Relaxed structures from a DFT study of a regular Zn-O bond near the interface of amorphous HfO2 on amorphous InGa3Zn2O8

They can include metastable forms and reference structures, such as a clean host or a free molecule. Learned potentials proposed many of the starting structures, and made any amorphous part.

A reaction's end (Ga30H2Hf40In10O161Zn20), relaxed in HSE06:
263
Lattice="11 0 0 0 11 0 0 0 25.96" pbc="T T T"
O 6.28 8.368 0.004
Ga 0.868 4.834 0.17
O 0.632 1.333 0.388
Ga 1.802 9.351 0.556
O 4.508 5.74 0.738
O 4.287 10.984 0.665
O 0.5 8.072 0.83
O 10.27 5.835 0.939
O 3.441 8.454 0.906
Zn 4.758 1.889 0.981
In 9.745 2.433 1.094
O 7.7 9.958 1.295
Zn 7.283 0.847 1.682
O 1.825 5.504 1.657
O 7.186 5.849 1.698
Zn 7.073 7.96 1.775
In 9.774 9.806 1.819
O 1.036 10.364 1.945
Ga 1.403 1.291 2.128
O 6.211 2.622 2.138
Zn 5.696 4.58 2.067
Ga 4.494 9.773 2.09
O 3.152 2.026 2.184
Ga 0.51 6.768 2.252
O 9.018 7.787 2.337
O 0.594 3.027 2.392
In 3.464 6.763 2.442
O 9.345 0.852 2.464
O 8.907 3.722 2.549
Ga 8.9 5.61 2.519
Zn 2.621 3.844 2.702
O 5.216 8.081 2.856
O 5.769 0.056 2.975
O 1.719 7.847 3.137
O 4.223 4.915 3.373
O 10.595 5.795 3.541
O 3.343 10.168 3.478
Zn 7.538 2.883 3.607
Zn 4.053 1.016 3.7
Ga 1.51 9.655 3.715
Ga 0.161 4.072 3.878
O 10.278 9.644 3.978
O 1.166 0.758 4.069
O 8.19 6.057 4.283
In 10.079 0.798 4.486
In 9.03 7.967 4.478
Ga 6.742 10.66 4.457
O 1.892 4.279 4.573
Ga 5.43 7.894 4.705
O 7.083 8.896 4.678
O 8.018 0.973 4.932
O 3.477 6.91 4.873
O 10.253 2.967 5.03
O 6.604 3.584 5.09
Ga 3.456 5.066 5.163
O 3.691 1.972 5.274
Ga 7.212 5.213 5.536
O 1.593 9.304 5.568
O 5.907 6.466 5.713
O 5.864 0.243 5.965
In 1.896 1.282 5.993
Ga 2.75 8.039 6.102
Zn 5.056 2.94 6.173
O 4.559 8.707 6.334
O 9.698 7.922 6.447
O 10.788 0.347 6.54
Zn 10.984 9.348 6.643
Ga 7.436 1.117 6.747
Ga 10.446 3.406 6.794
O 4.081 4.568 6.845
Ga 4.714 10.4 7.089
O 1.046 2.648 7.316
O 7.935 5.224 7.26
O 10.533 5.155 7.284
O 2.998 0.024 7.359
Zn 5.633 7.234 7.412
O 6.321 2.342 7.558
O 9.09 2.342 7.568
Ga 9.136 6.615 7.6
O 2.04 7.438 7.681
O 8.293 10.79 7.785
Ga 9.914 0.657 8.193
Zn 0.936 5.896 8.248
O 7.363 7.677 8.272
In 7.688 3.626 8.641
O 0.366 9.855 8.638
O 5.745 10.449 8.595
Ga 4.225 4.683 8.821
Ga 7.408 9.467 8.845
O 4.551 6.662 8.909
Ga 2.173 10.36 8.871
Zn 1.807 2.649 9.005
O 3.79 2.876 9.1
Zn 5.449 1.549 9.167
O 10.189 6.919 9.202
Ga 2.849 7.412 9.406
O 3.451 9.203 9.527
O 6.062 4.673 9.591
O 2.345 5.503 9.585
O 1.973 0.779 9.978
O 9.931 1.046 10.032
Ga 10.683 8.726 9.978
O 7.167 2.066 10.069
O 8.915 9.396 10.115
In 6.378 6.706 10.175
O 8.857 4.181 10.385
O 1.33 7.899 10.535
O 6.389 8.915 10.497
Ga 9.554 5.857 10.649
Ga 4.802 9.944 10.662
O 4.809 0.76 10.794
O 1.209 3.168 10.761
Ga 8.332 1.004 11.002
Zn 0.513 0.457 11.145
In 3.311 2.08 11.225
O 8.224 6.948 11.192
Ga 1.94 4.84 11.421
Zn 7.155 3.478 11.488
O 3.731 4.146 11.458
O 10.928 5.255 11.727
Ga 7.905 8.927 11.672
O 0.062 9.617 11.83
O 5.175 6.754 11.862
In 10.312 3.128 11.976
O 7.682 10.79 12.207
Ga 1.242 8.126 12.415
O 4.346 9.44 12.36
O 8.432 2.219 12.459
Ga 4.81 5.131 12.502
H 9.857 7.415 12.713
O 0.106 1.321 12.825
O 2.113 6.442 12.753
O 2.826 1.168 13.019
O 6.294 4.178 13.01
Zn 5.614 8.214 13.15
O 1.722 3.979 13.187
H 7.889 5.012 13.296
O 10.621 7.451 13.298
O 7.536 8.347 13.35
Zn 10.37 10.426 13.473
Zn 3.356 10.375 13.638
O 8.729 5.307 13.694
Hf 0.318 5.456 13.862
O 2.088 8.672 14.042
Hf 7.399 0.843 14.122
Hf 1.556 2.259 14.107
O 10.557 3.596 14.184
O 4.262 5.315 14.291
Zn 8.312 7.027 14.527
O 5.718 2.046 14.712
Hf 3.187 7.012 14.681
O 8.878 10.72 14.725
O 4.94 7.981 14.952
Hf 5.51 3.995 15.13
O 0.358 10.552 15.105
O 8.49 2.158 15.327
O 1.702 5.737 15.315
O 6.107 10.643 15.282
O 3.146 2.642 15.515
O 10.165 5.908 15.591
O 3.242 10.643 15.552
Hf 9.066 4.155 15.653
O 7.111 5.057 15.671
O 0.694 1.866 15.914
Hf 9.965 0.823 16.109
Hf 4.589 0.998 16.129
O 7.892 7.819 16.193
Hf 1.543 9.439 16.204
Hf 6.144 8.87 16.465
O 2.739 7.703 16.591
O 0.007 8.049 16.78
O 10.997 4.01 16.995
O 5.296 3.897 17.092
Hf 0.674 6.123 17.054
Hf 1.872 2.933 17.23
O 10.071 10.364 17.524
O 5.941 1.177 17.629
O 8.489 4.296 17.599
O 5.464 7.167 17.558
Hf 9.149 8.455 17.732
Hf 6.837 5.605 17.81
O 3.487 1.778 17.901
O 9.539 1.8 17.887
O 4.928 9.689 17.945
O 7.482 9.667 17.898
O 2.117 10.076 17.947
O 2.17 4.821 18.013
Hf 3.677 8.053 18.454
O 1.052 1.784 18.7
O 8.224 6.821 18.685
Hf 5.272 2.79 18.844
Hf 10.052 3.621 18.835
O 10.747 5.733 18.874
O 1.672 7.497 19.017
Hf 6.41 10.904 19.226
Hf 10.072 0.406 19.271
Hf 2.663 0.456 19.369
O 6.079 4.708 19.425
O 10.12 8.396 19.547
O 3.841 6.414 19.672
O 6.923 2.055 19.81
Hf 1.775 5.608 19.922
O 4.631 0.914 20.015
O 3.273 9.397 20.112
O 8.359 10.772 20.122
O 8.827 4.497 20.191
O 0.759 10.753 20.218
O 0.699 3.908 20.328
O 4.16 3.414 20.439
Hf 9.453 6.458 20.422
O 9.831 2.075 20.466
Hf 0.947 8.738 20.519
O 6.139 9.713 20.932
O 2.364 1.57 21.178
Hf 4.739 5.29 21.174
Hf 7.636 3.232 21.274
O 0.4 6.762 21.266
O 8.061 7.648 21.322
Hf 0.555 2.284 21.502
O 2.655 5.571 21.746
Hf 8.1 9.592 21.804
Hf 4.374 9.021 21.875
O 10.253 9.433 21.94
Hf 4.214 1.982 22.011
O 6.635 4.875 21.972
O 5.288 7.149 22.012
O 2.28 8.411 22.146
O 9.124 5.652 22.44
O 6.231 2.132 22.505
O 4.241 10.939 22.536
O 8.696 2.783 22.942
O 4.239 3.948 22.899
Hf 7.228 6.642 22.928
O 0.47 3.443 23.121
Hf 1.631 6.743 23.069
O 0.413 0.915 23.233
O 7.171 8.684 23.473
O 8.659 10.724 23.487
Hf 10.652 10.133 23.732
Hf 9.661 4.35 23.854
O 3.169 1.692 24.031
O 0.339 8.191 23.973
O 4.264 8.905 24.021
Hf 7.102 2.2 24.401
O 3.1 6.34 24.407
O 0.307 5.774 24.502
O 5.785 5.947 24.467
Hf 3.926 10.844 24.564
O 6.082 0.3 24.703
Hf 1.265 2.156 24.656
O 8.479 6.59 24.702
Hf 4.136 4.468 24.771
O 8.02 3.941 25.024
O 1.927 10.293 24.968
Hf 7.489 9.921 25.127
O 5.417 3.001 25.403
Hf 10.192 7.343 25.384
Hf 4.627 7.438 25.354
O 10.671 3.485 25.526
O 2.325 3.807 25.46
O 9.595 9.397 25.497
Zn 7.22 5.495 25.793
O 8.218 1.32 25.894
